Relaxed structures from a DFT study of these cases:
- RuO4 adsorbed on a full inhibitor layer of trichloro(propyl)silane (bound by Si(nPr)Cl3 → SiC3H7Cl2* + Cl*; 1.7 per nm²) on bare TiN(100)
- the reaction RuO4 → RuO3* + O* at a full inhibitor layer of trichloro(propyl)silane (bound by Si(nPr)Cl3 → SiC3H7Cl2* + Cl*; 1.7 per nm²) on bare TiN(100)

They can include metastable forms and reference structures, such as a clean host or a free molecule. Learned potentials proposed many of the starting structures, and made any amorphous part.

A slab (C9Cl9H21N80O4RuSi3Ti80), relaxed in r2SCAN+rVV10 with the first 80 atoms held:
207
Lattice="13.3585 0 0 0 13.3585 0 0 0 25" pbc="T T F"
N 0 0 6
N 6.679 0 6
Ti 4.676 0.668 6
Ti 11.355 0.668 6
N 2.672 1.336 6
N 9.351 1.336 6
Ti 0.668 2.004 6
Ti 7.347 2.004 6
N 5.343 2.672 6
N 12.023 2.672 6
Ti 3.34 3.34 6
Ti 10.019 3.34 6
N 1.336 4.008 6
N 8.015 4.008 6
Ti 6.011 4.676 6
Ti 12.691 4.676 6
N 4.008 5.343 6
N 10.687 5.343 6
Ti 2.004 6.011 6
Ti 8.683 6.011 6
N 0 6.679 6
N 6.679 6.679 6
Ti 4.676 7.347 6
Ti 11.355 7.347 6
N 2.672 8.015 6
N 9.351 8.015 6
Ti 0.668 8.683 6
Ti 7.347 8.683 6
N 5.343 9.351 6
N 12.023 9.351 6
Ti 3.34 10.019 6
Ti 10.019 10.019 6
N 1.336 10.687 6
N 8.015 10.687 6
Ti 6.011 11.355 6
Ti 12.691 11.355 6
N 4.008 12.023 6
N 10.687 12.023 6
Ti 2.004 12.691 6
Ti 8.683 12.691 6
Ti 0 0 8.112
Ti 6.679 0 8.112
N 4.676 0.668 8.112
N 11.355 0.668 8.112
Ti 2.672 1.336 8.112
Ti 9.351 1.336 8.112
N 0.668 2.004 8.112
N 7.347 2.004 8.112
Ti 5.343 2.672 8.112
Ti 12.023 2.672 8.112
N 3.34 3.34 8.112
N 10.019 3.34 8.112
Ti 1.336 4.008 8.112
Ti 8.015 4.008 8.112
N 6.011 4.676 8.112
N 12.691 4.676 8.112
Ti 4.008 5.343 8.112
Ti 10.687 5.343 8.112
N 2.004 6.011 8.112
N 8.683 6.011 8.112
Ti 0 6.679 8.112
Ti 6.679 6.679 8.112
N 4.676 7.347 8.112
N 11.355 7.347 8.112
Ti 2.672 8.015 8.112
Ti 9.351 8.015 8.112
N 0.668 8.683 8.112
N 7.347 8.683 8.112
Ti 5.343 9.351 8.112
Ti 12.023 9.351 8.112
N 3.34 10.019 8.112
N 10.019 10.019 8.112
Ti 1.336 10.687 8.112
Ti 8.015 10.687 8.112
N 6.011 11.355 8.112
N 12.691 11.355 8.112
Ti 4.008 12.023 8.112
Ti 10.687 12.023 8.112
N 2.004 12.691 8.112
N 8.683 12.691 8.112
N 6.68 0 10.239
Ti 4.664 0.698 10.222
Ti 11.381 0.682 10.244
Ti 7.354 2.021 10.23
N 5.339 2.673 10.229
N 12.022 2.669 10.249
Ti 3.322 3.335 10.241
Ti 10.038 3.343 10.234
Ti 12.675 4.642 10.241
Ti 5.997 4.65 10.224
Ti 2.009 5.994 10.23
Ti 8.706 5.984 10.223
N 6.681 6.678 10.243
Ti 11.356 7.348 10.216
Ti 4.655 7.356 10.235
N 2.661 8.007 10.232
N 9.349 8.015 10.242
Ti 0.667 8.698 10.236
Ti 7.343 8.705 10.235
N 5.342 9.346 10.244
Ti 3.337 9.994 10.222
Ti 10.04 10.025 10.226
N 8.024 10.688 10.245
Ti 6.02 11.335 10.225
Ti 12.683 11.356 10.233
N 4.003 12.024 10.242
N 10.693 12.031 10.234
Ti 1.969 12.704 10.226
Ti 8.706 12.677 10.223
N 13.357 0.003 10.259
N 2.664 1.335 10.266
N 9.356 1.335 10.258
Ti 0.662 2.013 10.281
N 1.329 4.004 10.259
N 8.021 4.006 10.255
N 4.008 5.34 10.252
N 10.691 5.345 10.267
N 0.001 6.673 10.256
N 12.027 9.353 10.269
N 1.337 10.689 10.251
Ti 6.678 6.694 12.228
Ti 13.353 6.692 12.25
Ti 9.349 8.024 12.237
Ti 4.024 12.016 12.226
Ti 6.668 13.353 12.229
N 4.692 0.652 12.343
N 11.33 0.655 12.284
Ti 9.312 1.32 12.321
N 0.666 1.998 12.328
N 7.345 1.994 12.34
Ti 5.367 2.65 12.337
N 3.35 3.338 12.298
N 10.005 3.345 12.346
Ti 8.01 4.025 12.325
N 6.018 4.693 12.276
N 12.675 4.706 12.291
Ti 4.02 5.344 12.317
N 8.67 6.027 12.316
N 4.687 7.341 12.335
N 11.356 7.357 12.278
Ti 2.678 8.001 12.34
N 0.664 8.678 12.339
Ti 5.354 9.354 12.318
N 3.354 10.029 12.269
N 10.016 10.014 12.301
Ti 1.346 10.684 12.31
Ti 7.997 10.691 12.322
N 6.007 11.365 12.349
N 12.696 11.352 12.346
Ti 10.696 12.003 12.33
N 2.022 12.679 12.293
N 8.668 12.691 12.275
Ti 2.722 1.311 12.38
N 2 6.009 12.362
N 7.353 8.676 12.374
Ti 10.676 5.378 12.508
Ti 12.024 9.335 12.5
Ti 1.347 4.04 12.601
Ti 13.347 13.323 12.598
Ti 11.956 2.688 12.68
O 0.071 0.232 14.335
O 1.256 3.754 14.334
O 12.126 2.613 14.396
Ru 0.615 2.008 14.842
Cl 10.698 5.568 14.763
Si 2.921 8.731 14.85
Cl 11.868 9.236 14.788
Cl 9.234 0.942 14.881
Cl 2.892 1.198 14.87
Si 5.574 3.35 14.875
Cl 7.618 4.17 14.91
Cl 4.357 5.191 14.919
Cl 5.02 9.398 14.933
Cl 1.863 10.641 14.901
Cl 8.178 10.984 14.883
Si 10.035 12.227 14.895
H 0.726 6.864 14.954
H 6.094 0.476 15.256
C 0.734 6.564 16.013
H 13.001 11.844 16.017
H 1.389 5.694 16.089
C 5.998 0.355 16.344
H 13.079 6.255 16.26
H 4.973 0.037 16.54
O 0.47 2.058 16.524
C 2.656 8.135 16.608
H 6.671 12.909 16.641
H 11.64 0.514 16.746
C 5.431 2.831 16.677
C 10.368 12.105 16.74
H 3.335 7.288 16.763
H 0.543 8.575 16.761
H 7.376 1.916 16.899
H 4.378 2.597 16.861
C 1.207 7.715 16.89
H 10.473 11.042 16.986
C 6.329 1.652 17.072
C 12.875 12.135 17.059
H 9.438 12.447 17.21
C 11.577 12.901 17.248
H 5.674 3.714 17.279
H 2.979 8.931 17.287
H 0.38 12.739 17.342
H 12.879 11.22 17.658
H 1.128 7.42 17.941
H 6.232 1.488 18.15
H 11.429 13.125 18.309

A slab (C9Cl9H21N80O4RuSi3Ti80), relaxed in r2SCAN+rVV10 with the first 80 atoms held:
207
Lattice="13.3585 0 0 0 13.3585 0 0 0 25" pbc="T T F"
N 0 0 6
N 6.679 0 6
Ti 4.676 0.668 6
Ti 11.355 0.668 6
N 2.672 1.336 6
N 9.351 1.336 6
Ti 0.668 2.004 6
Ti 7.347 2.004 6
N 5.343 2.672 6
N 12.023 2.672 6
Ti 3.34 3.34 6
Ti 10.019 3.34 6
N 1.336 4.008 6
N 8.015 4.008 6
Ti 6.011 4.676 6
Ti 12.691 4.676 6
N 4.008 5.343 6
N 10.687 5.343 6
Ti 2.004 6.011 6
Ti 8.683 6.011 6
N 0 6.679 6
N 6.679 6.679 6
Ti 4.676 7.347 6
Ti 11.355 7.347 6
N 2.672 8.015 6
N 9.351 8.015 6
Ti 0.668 8.683 6
Ti 7.347 8.683 6
N 5.343 9.351 6
N 12.023 9.351 6
Ti 3.34 10.019 6
Ti 10.019 10.019 6
N 1.336 10.687 6
N 8.015 10.687 6
Ti 6.011 11.355 6
Ti 12.691 11.355 6
N 4.008 12.023 6
N 10.687 12.023 6
Ti 2.004 12.691 6
Ti 8.683 12.691 6
Ti 0 0 8.112
Ti 6.679 0 8.112
N 4.676 0.668 8.112
N 11.355 0.668 8.112
Ti 2.672 1.336 8.112
Ti 9.351 1.336 8.112
N 0.668 2.004 8.112
N 7.347 2.004 8.112
Ti 5.343 2.672 8.112
Ti 12.023 2.672 8.112
N 3.34 3.34 8.112
N 10.019 3.34 8.112
Ti 1.336 4.008 8.112
Ti 8.015 4.008 8.112
N 6.011 4.676 8.112
N 12.691 4.676 8.112
Ti 4.008 5.343 8.112
Ti 10.687 5.343 8.112
N 2.004 6.011 8.112
N 8.683 6.011 8.112
Ti 0 6.679 8.112
Ti 6.679 6.679 8.112
N 4.676 7.347 8.112
N 11.355 7.347 8.112
Ti 2.672 8.015 8.112
Ti 9.351 8.015 8.112
N 0.668 8.683 8.112
N 7.347 8.683 8.112
Ti 5.343 9.351 8.112
Ti 12.023 9.351 8.112
N 3.34 10.019 8.112
N 10.019 10.019 8.112
Ti 1.336 10.687 8.112
Ti 8.015 10.687 8.112
N 6.011 11.355 8.112
N 12.691 11.355 8.112
Ti 4.008 12.023 8.112
Ti 10.687 12.023 8.112
N 2.004 12.691 8.112
N 8.683 12.691 8.112
N 6.68 0 10.239
Ti 4.664 0.699 10.222
Ti 11.382 0.683 10.243
Ti 7.354 2.021 10.231
N 5.339 2.673 10.23
N 12.023 2.669 10.247
Ti 3.322 3.335 10.241
Ti 10.039 3.342 10.235
Ti 12.676 4.641 10.242
Ti 5.997 4.651 10.225
Ti 2.01 5.995 10.23
Ti 8.706 5.984 10.223
N 6.681 6.678 10.243
Ti 11.356 7.347 10.216
Ti 4.655 7.356 10.236
N 2.662 8.007 10.233
N 9.348 8.015 10.242
Ti 0.667 8.698 10.236
Ti 7.343 8.705 10.237
N 5.342 9.347 10.246
Ti 3.337 9.994 10.223
Ti 10.04 10.024 10.225
N 1.337 10.689 10.25
N 8.024 10.687 10.247
Ti 6.02 11.335 10.225
Ti 12.684 11.355 10.23
N 4.003 12.024 10.242
N 10.692 12.03 10.229
Ti 1.969 12.705 10.226
Ti 8.706 12.677 10.223
N -0.001 0.003 10.258
N 2.664 1.336 10.266
N 9.356 1.335 10.259
Ti 0.663 2.013 10.283
N 1.329 4.004 10.26
N 8.021 4.006 10.256
N 4.008 5.341 10.252
N 10.691 5.344 10.268
N 0.001 6.673 10.256
N 12.027 9.352 10.268
Ti 6.678 6.694 12.229
Ti 9.349 8.023 12.237
Ti 4.024 12.018 12.226
Ti 6.669 13.353 12.229
N 4.693 0.653 12.341
N 11.332 0.655 12.284
Ti 9.314 1.32 12.322
N 0.665 1.997 12.332
N 7.347 1.993 12.342
Ti 5.368 2.65 12.337
N 3.351 3.338 12.299
N 10.006 3.344 12.348
Ti 8.01 4.025 12.326
N 6.019 4.693 12.276
N 12.676 4.705 12.293
Ti 4.021 5.345 12.318
N 8.67 6.026 12.317
Ti 13.353 6.692 12.25
N 4.686 7.342 12.338
N 11.356 7.357 12.278
Ti 2.677 8.003 12.342
N 0.663 8.678 12.337
Ti 5.352 9.355 12.32
N 3.352 10.031 12.271
N 10.015 10.013 12.299
Ti 1.344 10.683 12.31
Ti 7.997 10.69 12.322
N 12.695 11.35 12.341
Ti 10.696 12.001 12.323
N 2.022 12.679 12.292
N 8.667 12.69 12.275
Ti 2.72 1.312 12.384
N 2.001 6.011 12.363
N 7.353 8.676 12.376
N 6.008 11.365 12.35
Ti 10.677 5.376 12.509
Ti 12.024 9.335 12.496
Ti 1.349 4.044 12.598
Ti 13.347 13.317 12.594
Ti 11.959 2.685 12.686
O 0.087 0.214 14.331
O 1.264 3.753 14.332
O 12.132 2.605 14.4
Ru 0.633 1.997 14.822
Cl 10.7 5.567 14.764
Cl 11.876 9.239 14.785
Cl 9.252 0.922 14.898
Cl 2.91 1.193 14.865
Si 5.576 3.35 14.875
Cl 7.623 4.167 14.909
Cl 4.362 5.193 14.92
H 0.673 6.919 14.949
Si 2.899 8.748 14.852
Cl 4.995 9.429 14.936
Cl 1.813 10.647 14.908
Cl 8.196 10.985 14.9
Si 10.053 12.215 14.865
H 6.107 0.477 15.261
H 1.404 5.716 16.011
C 0.728 6.574 15.993
C 6.011 0.359 16.349
H 13.089 6.231 16.262
H 12.664 12.452 16.394
H 4.987 0.037 16.545
O 0.493 2.038 16.506
C 2.647 8.14 16.608
H 6.688 12.916 16.647
H 11.714 0.518 16.74
C 5.435 2.833 16.678
H 3.338 7.3 16.749
C 10.563 12.044 16.657
H 0.533 8.556 16.81
H 10.695 10.974 16.85
H 7.383 1.925 16.902
H 4.383 2.596 16.863
C 1.207 7.699 16.9
C 11.836 12.821 17.004
C 6.337 1.658 17.075
H 5.675 3.718 17.278
H 2.967 8.933 17.293
H 9.721 12.38 17.275
H 1.148 7.369 17.941
H 6.241 1.495 18.153
C 12.194 12.706 18.48
H 13.098 13.275 18.702
H 12.367 11.665 18.761
H 11.389 13.092 19.111

A slab (C9Cl9H21N80O4RuSi3Ti80, net moment 1.4 μB), relaxed in r2SCAN+rVV10 with the first 80 atoms held:
207
Lattice="13.3585 0 0 0 13.3585 0 0 0 25" pbc="T T F"
N 0 0 6
N 6.679 0 6
Ti 4.676 0.668 6
Ti 11.355 0.668 6
N 2.672 1.336 6
N 9.351 1.336 6
Ti 0.668 2.004 6
Ti 7.347 2.004 6
N 5.343 2.672 6
N 12.023 2.672 6
Ti 3.34 3.34 6
Ti 10.019 3.34 6
N 1.336 4.008 6
N 8.015 4.008 6
Ti 6.011 4.676 6
Ti 12.691 4.676 6
N 4.008 5.343 6
N 10.687 5.343 6
Ti 2.004 6.011 6
Ti 8.683 6.011 6
N 0 6.679 6
N 6.679 6.679 6
Ti 4.676 7.347 6
Ti 11.355 7.347 6
N 2.672 8.015 6
N 9.351 8.015 6
Ti 0.668 8.683 6
Ti 7.347 8.683 6
N 5.343 9.351 6
N 12.023 9.351 6
Ti 3.34 10.019 6
Ti 10.019 10.019 6
N 1.336 10.687 6
N 8.015 10.687 6
Ti 6.011 11.355 6
Ti 12.691 11.355 6
N 4.008 12.023 6
N 10.687 12.023 6
Ti 2.004 12.691 6
Ti 8.683 12.691 6
Ti 0 0 8.112
Ti 6.679 0 8.112
N 4.676 0.668 8.112
N 11.355 0.668 8.112
Ti 2.672 1.336 8.112
Ti 9.351 1.336 8.112
N 0.668 2.004 8.112
N 7.347 2.004 8.112
Ti 5.343 2.672 8.112
Ti 12.023 2.672 8.112
N 3.34 3.34 8.112
N 10.019 3.34 8.112
Ti 1.336 4.008 8.112
Ti 8.015 4.008 8.112
N 6.011 4.676 8.112
N 12.691 4.676 8.112
Ti 4.008 5.343 8.112
Ti 10.687 5.343 8.112
N 2.004 6.011 8.112
N 8.683 6.011 8.112
Ti 0 6.679 8.112
Ti 6.679 6.679 8.112
N 4.676 7.347 8.112
N 11.355 7.347 8.112
Ti 2.672 8.015 8.112
Ti 9.351 8.015 8.112
N 0.668 8.683 8.112
N 7.347 8.683 8.112
Ti 5.343 9.351 8.112
Ti 12.023 9.351 8.112
N 3.34 10.019 8.112
N 10.019 10.019 8.112
Ti 1.336 10.687 8.112
Ti 8.015 10.687 8.112
N 6.011 11.355 8.112
N 12.691 11.355 8.112
Ti 4.008 12.023 8.112
Ti 10.687 12.023 8.112
N 2.004 12.691 8.112
N 8.683 12.691 8.112
N 6.682 -0.001 10.237
Ti 4.668 0.697 10.221
Ti 11.384 0.678 10.244
Ti 7.354 2.021 10.23
N 5.338 2.673 10.228
Ti 3.319 3.338 10.242
Ti 10.036 3.343 10.233
Ti 12.68 4.644 10.242
Ti 5.997 4.65 10.225
Ti 2.008 5.992 10.233
Ti 8.706 5.985 10.222
N 6.681 6.678 10.243
Ti 11.356 7.347 10.217
Ti 4.655 7.356 10.235
N 2.661 8.006 10.233
N 9.349 8.015 10.242
Ti 0.667 8.699 10.236
Ti 7.344 8.705 10.235
N 5.342 9.346 10.244
Ti 3.337 9.994 10.222
Ti 10.041 10.025 10.226
N 8.025 10.687 10.245
Ti 6.021 11.335 10.224
Ti 12.685 11.358 10.237
N 4.003 12.024 10.242
N 10.693 12.03 10.234
Ti 1.965 12.703 10.228
Ti 8.706 12.677 10.223
N -0.001 0.003 10.256
N 2.663 1.336 10.261
N 9.357 1.335 10.258
Ti 0.66 2.014 10.275
N 12.023 2.669 10.256
N 1.329 4.004 10.256
N 8.02 4.007 10.255
N 4.007 5.341 10.252
N 10.691 5.345 10.268
N 0.001 6.674 10.256
N 12.028 9.353 10.27
N 1.337 10.689 10.251
Ti 6.677 6.694 12.228
Ti 9.349 8.023 12.237
Ti 4.025 12.015 12.226
Ti 6.667 13.354 12.228
N 4.692 0.652 12.347
N 11.331 0.653 12.283
Ti 9.311 1.319 12.322
N 0.677 1.994 12.333
N 7.346 1.994 12.34
Ti 5.368 2.651 12.336
N 3.35 3.34 12.299
N 10.002 3.346 12.343
Ti 8.01 4.025 12.324
N 6.018 4.693 12.276
N 12.676 4.707 12.288
Ti 4.017 5.344 12.318
N 8.669 6.027 12.317
Ti 13.354 6.691 12.25
N 4.686 7.341 12.335
N 11.356 7.357 12.278
Ti 2.678 8.001 12.341
N 0.664 8.678 12.339
Ti 5.354 9.354 12.318
N 3.354 10.029 12.269
N 10.016 10.014 12.3
Ti 1.344 10.686 12.311
Ti 7.997 10.69 12.321
N 6.008 11.364 12.348
N 12.696 11.351 12.348
Ti 10.698 12.003 12.331
N 2.02 12.678 12.295
N 8.669 12.69 12.275
Ti 2.734 1.308 12.352
N 2 6.01 12.364
N 7.353 8.676 12.373
Ti 10.676 5.378 12.51
Ti 12.024 9.336 12.502
Ti 11.952 2.689 12.642
Ti 1.343 4.032 12.632
Ti 13.349 13.332 12.634
O 0.044 0.234 14.367
O 12.136 2.614 14.363
O 1.235 3.772 14.361
Cl 2.848 1.22 14.845
Cl 10.701 5.564 14.765
Cl 11.866 9.237 14.789
Cl 9.239 0.94 14.882
Ru 0.575 2.025 14.913
Si 5.572 3.351 14.871
Cl 7.617 4.167 14.913
Cl 4.36 5.194 14.921
Si 2.922 8.733 14.851
Cl 5.021 9.401 14.932
Cl 1.863 10.643 14.901
Cl 8.179 10.981 14.881
Si 10.037 12.222 14.895
H 0.697 6.905 14.963
H 6.065 0.473 15.226
C 0.723 6.591 16.018
H 13 11.818 16.048
H 1.378 5.719 16.072
C 5.967 0.342 16.312
H 13.071 6.279 16.277
H 4.938 0.031 16.505
O 0.447 2.078 16.597
C 2.661 8.141 16.611
H 6.633 12.886 16.602
C 5.421 2.818 16.669
C 10.362 12.095 16.742
H 11.64 0.498 16.753
H 4.365 2.59 16.848
H 3.335 7.291 16.763
H 0.552 8.596 16.785
H 7.358 1.885 16.884
C 1.211 7.731 16.902
H 10.463 11.032 16.986
C 6.308 1.629 17.054
C 12.866 12.117 17.087
H 9.43 12.438 17.207
H 5.667 3.693 17.28
H 2.992 8.936 17.289
C 11.569 12.889 17.259
H 0.37 12.722 17.371
H 12.862 11.208 17.695
H 1.138 7.427 17.95
H 6.209 1.454 18.13
H 11.412 13.118 18.317

A slab (C9Cl9H21N80O4RuSi3Ti80), relaxed in r2SCAN+rVV10 with the first 80 atoms held:
207
Lattice="13.3585 0 0 0 13.3585 0 0 0 25" pbc="T T F"
N 0 0 6
N 6.679 0 6
Ti 4.676 0.668 6
Ti 11.355 0.668 6
N 2.672 1.336 6
N 9.351 1.336 6
Ti 0.668 2.004 6
Ti 7.347 2.004 6
N 5.343 2.672 6
N 12.023 2.672 6
Ti 3.34 3.34 6
Ti 10.019 3.34 6
N 1.336 4.008 6
N 8.015 4.008 6
Ti 6.011 4.676 6
Ti 12.691 4.676 6
N 4.008 5.343 6
N 10.687 5.343 6
Ti 2.004 6.011 6
Ti 8.683 6.011 6
N 0 6.679 6
N 6.679 6.679 6
Ti 4.676 7.347 6
Ti 11.355 7.347 6
N 2.672 8.015 6
N 9.351 8.015 6
Ti 0.668 8.683 6
Ti 7.347 8.683 6
N 5.343 9.351 6
N 12.023 9.351 6
Ti 3.34 10.019 6
Ti 10.019 10.019 6
N 1.336 10.687 6
N 8.015 10.687 6
Ti 6.011 11.355 6
Ti 12.691 11.355 6
N 4.008 12.023 6
N 10.687 12.023 6
Ti 2.004 12.691 6
Ti 8.683 12.691 6
Ti 0 0 8.112
Ti 6.679 0 8.112
N 4.676 0.668 8.112
N 11.355 0.668 8.112
Ti 2.672 1.336 8.112
Ti 9.351 1.336 8.112
N 0.668 2.004 8.112
N 7.347 2.004 8.112
Ti 5.343 2.672 8.112
Ti 12.023 2.672 8.112
N 3.34 3.34 8.112
N 10.019 3.34 8.112
Ti 1.336 4.008 8.112
Ti 8.015 4.008 8.112
N 6.011 4.676 8.112
N 12.691 4.676 8.112
Ti 4.008 5.343 8.112
Ti 10.687 5.343 8.112
N 2.004 6.011 8.112
N 8.683 6.011 8.112
Ti 0 6.679 8.112
Ti 6.679 6.679 8.112
N 4.676 7.347 8.112
N 11.355 7.347 8.112
Ti 2.672 8.015 8.112
Ti 9.351 8.015 8.112
N 0.668 8.683 8.112
N 7.347 8.683 8.112
Ti 5.343 9.351 8.112
Ti 12.023 9.351 8.112
N 3.34 10.019 8.112
N 10.019 10.019 8.112
Ti 1.336 10.687 8.112
Ti 8.015 10.687 8.112
N 6.011 11.355 8.112
N 12.691 11.355 8.112
Ti 4.008 12.023 8.112
Ti 10.687 12.023 8.112
N 2.004 12.691 8.112
N 8.683 12.691 8.112
N 6.681 0.003 10.242
Ti 4.658 0.694 10.213
Ti 11.358 0.691 10.231
N 9.355 1.336 10.249
Ti 0.678 2.047 10.247
Ti 7.362 2.026 10.235
N 5.346 2.67 10.232
N 12.034 2.678 10.246
Ti 10.054 3.336 10.24
Ti 3.335 3.351 10.225
Ti 5.965 4.667 10.237
N 3.997 5.341 10.242
Ti 2 5.997 10.227
Ti 8.683 5.983 10.244
N 0 6.675 10.248
Ti 4.652 7.32 10.249
Ti 11.387 7.344 10.234
N 2.666 8.014 10.224
Ti 0.656 8.67 10.231
Ti 7.328 8.699 10.241
Ti 3.341 10.003 10.222
Ti 10.031 10.025 10.223
N 8.019 10.685 10.249
Ti 6.015 11.339 10.231
Ti 12.68 11.331 10.23
N 4.01 12.025 10.235
N 10.696 12.032 10.226
Ti 2.006 12.697 10.22
Ti 8.708 12.676 10.221
N 0.004 0.004 10.259
N 2.666 1.335 10.259
N 1.334 4.014 10.291
N 8.016 4.006 10.258
Ti 12.704 4.67 10.27
N 10.694 5.346 10.27
N 6.672 6.674 10.253
N 9.348 8.009 10.252
N 5.337 9.339 10.253
N 12.022 9.348 10.266
N 1.334 10.682 10.26
N 3.377 3.272 12.206
N 1.997 6.069 12.206
Ti 9.322 8.022 12.242
Ti 4.006 12.024 12.227
Ti 0.015 13.346 12.249
Ti 6.673 13.353 12.23
N 4.689 0.659 12.329
N 11.374 0.664 12.327
Ti 9.335 1.329 12.313
N 0.691 2.007 12.312
N 7.346 1.991 12.335
Ti 5.362 2.677 12.332
N 10.01 3.33 12.317
Ti 8.029 4.001 12.324
N 6.005 4.686 12.273
Ti 6.632 6.66 12.258
N 4.658 7.325 12.338
N 11.342 7.357 12.287
Ti 2.713 8.022 12.312
N 0.661 8.695 12.323
Ti 5.369 9.382 12.331
N 3.351 10.03 12.275
N 10.003 10.018 12.287
Ti 1.331 10.692 12.319
Ti 8.01 10.693 12.32
Ti 10.71 12.014 12.323
N 2.009 12.681 12.321
N 8.669 12.691 12.271
N 12.688 4.679 12.379
Ti 10.647 5.364 12.378
N 8.667 6.018 12.356
N 7.34 8.677 12.38
N 6.01 11.372 12.351
N 12.701 11.366 12.356
Ti 2.685 1.306 12.47
Ti 11.999 9.358 12.471
Ti 0.032 6.747 12.641
Ti 12.036 2.62 12.658
Ti 1.434 4.055 12.684
Ti 3.848 5.257 12.834
O 2.703 4.664 14.067
O 12.099 2.759 14.387
O 0.124 6.434 14.354
Ru 13.051 4.512 14.638
Cl 2.598 1.362 14.758
Cl 10.75 5.411 14.787
Cl 11.767 9.309 14.764
Cl 9.218 0.895 14.888
Si 5.69 3.513 14.876
Cl 7.845 3.888 14.897
Si 2.956 8.65 14.882
Cl 5.026 9.495 14.886
Cl 1.793 10.517 14.939
Cl 8.248 10.962 14.934
Si 10.065 12.214 14.852
H 12.535 0.204 14.987
H 6.12 0.662 15.016
Cl 5.227 5.674 15.066
O 0.627 4.076 15.943
H 0.001 12.318 15.953
C 12.867 13.291 16
H 4.787 0.185 16.062
C 5.85 0.432 16.056
H 0.242 0.684 16.29
H 1.9 6.21 16.279
H 0.183 8.067 16.346
H 6.419 12.907 16.35
C 5.389 2.899 16.625
C 10.666 12.157 16.631
H 4.307 2.743 16.707
C 2.979 8.041 16.663
H 3.985 7.623 16.774
H 11.112 11.169 16.781
H 11.184 0.878 16.941
C 6.156 1.614 16.969
H 7.231 1.819 16.951
C 1.932 6.99 17.045
C 11.68 13.263 16.955
H 5.655 3.701 17.321
C 0.547 7.579 17.25
H 2.933 8.911 17.328
H 9.792 12.221 17.288
H 13.183 6.803 17.509
H 5.917 1.335 18
H 2.263 6.497 17.965
H 12.044 13.114 17.976
H 0.552 8.319 18.056
